Relaxed surfaces of PdHg (P4/mmm)

Miller indices refer to the conventional cell with roughly a = 3.0 Å, c = 3.7 Å. A slab's termination, or an adsorbate's site, needn't be the most stable one. Unless it was free, the lattice is the bulk crystal's, which may come from another functional.

A (110) slab with H added as an adsorbate (1 H, 8 Hg and 8 Pd atoms), relaxed in RPBE with the first 8 atoms held:
17
Lattice="3.8538 4.3984 0 -3.8538 4.3984 0 0 0 20.8775" pbc="T T F"
Hg -1.927 2.199 5.64
Hg 1.927 2.199 5.64
Pd 0 0 6.069
Pd 0 4.398 6.069
Pd 0 2.199 8.102
Hg -1.927 4.398 8.1
Hg 1.927 4.398 8.1
Pd 0 6.598 8.102
Pd 0 0 10.139
Pd 0 4.398 10.219
Hg -1.927 2.199 10.402
Hg 1.927 2.199 10.402
H 0 0 11.946
Pd 0 1.762 12.457
Pd 0 7.034 12.457
Hg -1.544 4.398 13.053
Hg 1.544 4.398 13.053

A (110) slab with H added as an adsorbate (1 H, 8 Hg and 8 Pd atoms), relaxed in RPBE with the first 8 atoms held:
17
Lattice="3.8538 4.3984 0 -3.8538 4.3984 0 0 0 20.8775" pbc="T T F"
Hg -1.927 2.199 5.64
Hg 1.927 2.199 5.64
Pd 0 0 6.069
Pd 0 4.398 6.069
Pd 0 2.199 8.102
Hg -1.927 4.398 8.1
Hg 1.927 4.398 8.1
Pd 0 6.598 8.102
Pd 0 4.414 10.224
Pd 0 8.788 10.232
Hg -1.894 2.199 10.31
Hg 1.894 2.199 10.31
Pd 0 6.601 12.287
Pd 0 2.192 12.508
Hg -1.923 4.395 12.782
Hg 1.923 4.395 12.782
H 0 2.283 14.096

A (110) slab with H added as an adsorbate (1 H, 8 Hg and 8 Pd atoms), relaxed in RPBE with the first 8 atoms held:
17
Lattice="3.8538 4.3984 0 -3.8538 4.3984 0 0 0 20.8775" pbc="T T F"
Hg -1.927 2.199 5.64
Hg 1.927 2.199 5.64
Pd 0 0 6.069
Pd 0 4.398 6.069
Pd 0 2.199 8.102
Hg -1.927 4.398 8.1
Hg 1.927 4.398 8.1
Pd 0 6.598 8.102
Pd 0 0 10.231
Hg 1.927 2.199 10.246
Pd 0 4.398 10.231
Hg -1.927 2.199 10.408
Pd 0.351 2.199 12.519
Pd -0.351 6.598 12.519
Hg -1.927 4.127 12.801
Hg 1.927 4.67 12.801
H 1.927 2.199 13.354

A (110) slab with CO added as an adsorbate (1 C, 8 Hg, 1 O and 8 Pd atoms), relaxed in RPBE with the first 8 atoms held:
18
Lattice="3.8538 4.3984 0 -3.8538 4.3984 0 0 0 20.8775" pbc="T T F"
Hg -1.927 2.199 5.64
Hg 1.927 2.199 5.64
Pd 0 0 6.069
Pd 0 4.398 6.069
Pd 0 2.199 8.102
Hg -1.927 4.398 8.1
Hg 1.927 4.398 8.1
Pd 0 6.598 8.102
Pd 0 4.416 10.25
Hg -1.865 2.199 10.307
Hg 1.865 2.199 10.307
Pd 0 8.779 10.251
Pd 0 6.598 12.25
Hg -1.926 4.397 12.639
Hg 1.926 4.397 12.639
Pd 0 2.196 12.667
C 0 2.202 14.603
O 0 2.203 15.757

A (110) slab with CO added as an adsorbate (1 C, 8 Hg, 1 O and 8 Pd atoms), relaxed in RPBE with the first 8 atoms held:
18
Lattice="3.8538 4.3984 0 -3.8538 4.3984 0 0 0 20.8775" pbc="T T F"
Hg -1.927 2.199 5.64
Hg 1.927 2.199 5.64
Pd 0 0 6.069
Pd 0 4.398 6.069
Pd 0 2.199 8.102
Hg -1.927 4.398 8.1
Hg 1.927 4.398 8.1
Pd 0 6.598 8.102
Pd 0.001 0 10.264
Hg 1.925 2.2 10.286
Pd 0 4.399 10.281
Hg 1.926 6.597 10.287
Pd -0.493 2.444 12.702
Hg -2.054 4.906 12.748
Pd 0.517 6.335 12.713
Hg 2.081 3.874 12.758
C -1.909 2.193 14.172
O -1.907 2.2 15.345

A (110) slab (8 Hg and 8 Pd atoms), relaxed in RPBE with the first 8 atoms held:
16
Lattice="3.8538 4.3984 0 -3.8538 4.3984 0 0 0 20.8775" pbc="T T F"
Hg -1.927 2.199 5.64
Hg 1.927 2.199 5.64
Pd 0 0 6.069
Pd 0 4.398 6.069
Pd 0 2.199 8.102
Hg -1.927 4.398 8.1
Hg 1.927 4.398 8.1
Pd 0 6.598 8.102
Pd 0 0.002 10.276
Hg -1.927 2.199 10.293
Hg 1.927 2.199 10.293
Pd 0 4.397 10.276
Pd 0 2.199 12.332
Pd 0 6.598 12.332
Hg -1.927 4.398 12.772
Hg 1.927 4.398 12.772
